Relaxed surfaces of TiTaC2 (R-3m)

Miller indices refer to the conventional cell with roughly a = 3.1 Å, c = 15.2 Å. A slab's termination, or an adsorbate's site, needn't be the most stable one. Unless it was free, the lattice is the bulk crystal's, which may come from another functional.

A (10-14) slab with N added as an adsorbate (C16NTa8Ti8), relaxed in RPBE with the first 16 atoms held:
33
Lattice="-6.2745 0 0 -3.1372 -6.2609 0 0 0 21.5669" pbc="T T F"
C -6.274 -3.131 6.168
C -3.137 -3.131 6.168
C -6.274 -0.007 6.174
C -3.137 -0.007 6.174
Ta -7.843 -4.713 6.324
Ta -4.706 -4.713 6.324
Ti -4.706 -1.559 6.321
Ti -1.569 -1.559 6.321
C -7.843 -4.714 8.396
C -4.706 -4.714 8.396
C -4.706 -1.541 8.39
C -1.569 -1.541 8.39
Ta -6.274 -3.112 8.46
Ta -3.137 -3.112 8.46
Ti -6.274 -0.015 8.471
Ti -3.137 -0.015 8.471
Ti -7.843 -4.685 10.581
Ti -4.705 -4.698 10.592
Ta -4.706 -1.561 10.597
C -9.4 -6.239 10.65
C -6.286 -6.239 10.65
C -6.276 -3.142 10.659
C -3.136 -3.142 10.659
Ta -1.569 -1.552 10.651
Ti -6.216 -3.186 12.71
Ti -3.195 -3.187 12.71
Ta -9.374 -6.233 12.777
Ta -6.313 -6.233 12.775
C -4.706 -4.626 12.835
C -7.843 -4.713 12.894
C -4.706 -1.563 12.898
C -1.569 -1.632 12.983
N -1.57 -0.779 14.036

A (10-14) slab with N added as an adsorbate (C16NTa8Ti8), relaxed in RPBE with the first 16 atoms held:
33
Lattice="-6.2745 0 0 -3.1372 -6.2609 0 0 0 21.5669" pbc="T T F"
C -6.274 -3.131 6.168
C -3.137 -3.131 6.168
C -6.274 -0.007 6.174
C -3.137 -0.007 6.174
Ta -7.843 -4.713 6.324
Ta -4.706 -4.713 6.324
Ti -4.706 -1.559 6.321
Ti -1.569 -1.559 6.321
C -7.843 -4.714 8.396
C -4.706 -4.714 8.396
C -4.706 -1.541 8.39
C -1.569 -1.541 8.39
Ta -6.274 -3.112 8.46
Ta -3.137 -3.112 8.46
Ti -6.274 -0.015 8.471
Ti -3.137 -0.015 8.471
C -6.271 -6.234 10.647
Ti -7.848 -4.687 10.581
Ti -4.708 -4.673 10.578
Ta -4.717 -1.57 10.638
Ta -1.555 -1.566 10.576
C -3.14 -6.229 10.657
C -6.282 -3.145 10.669
C -3.132 -3.143 10.661
Ta -6.313 -6.214 12.72
Ti -3.188 -3.151 12.729
Ta -3.128 -6.18 12.785
Ti -6.258 -3.18 12.794
C -4.629 -1.557 12.826
C -7.854 -4.68 12.903
C -4.712 -4.678 12.913
C -1.644 -1.564 13.215
N -6.886 -1.582 14.045

A (10-14) slab with N added as an adsorbate (C16NTa8Ti8), relaxed in RPBE with the first 16 atoms held:
33
Lattice="-6.2745 0 0 -3.1372 -6.2609 0 0 0 21.5669" pbc="T T F"
C -6.274 -3.131 6.168
C -3.137 -3.131 6.168
C -6.274 -0.007 6.174
C -3.137 -0.007 6.174
Ta -7.843 -4.713 6.324
Ta -4.706 -4.713 6.324
Ti -4.706 -1.559 6.321
Ti -1.569 -1.559 6.321
C -7.843 -4.714 8.396
C -4.706 -4.714 8.396
C -4.706 -1.541 8.39
C -1.569 -1.541 8.39
Ta -6.274 -3.112 8.46
Ta -3.137 -3.112 8.46
Ti -6.274 -0.015 8.471
Ti -3.137 -0.015 8.471
C -6.273 -6.235 10.646
C -3.139 -6.235 10.646
Ti -7.843 -4.665 10.603
Ti -4.706 -4.669 10.582
Ta -4.706 -1.576 10.602
Ta -1.569 -1.578 10.575
C -6.271 -3.134 10.674
C -3.14 -3.134 10.674
Ta -6.307 -6.192 12.716
Ta -3.104 -6.192 12.716
C -7.843 -4.752 12.838
Ti -6.22 -3.13 12.793
Ti -3.192 -3.13 12.793
C -4.706 -4.655 12.883
C -4.706 -1.547 12.911
C -1.569 -1.5 13.248
N -1.569 -2.541 14.041
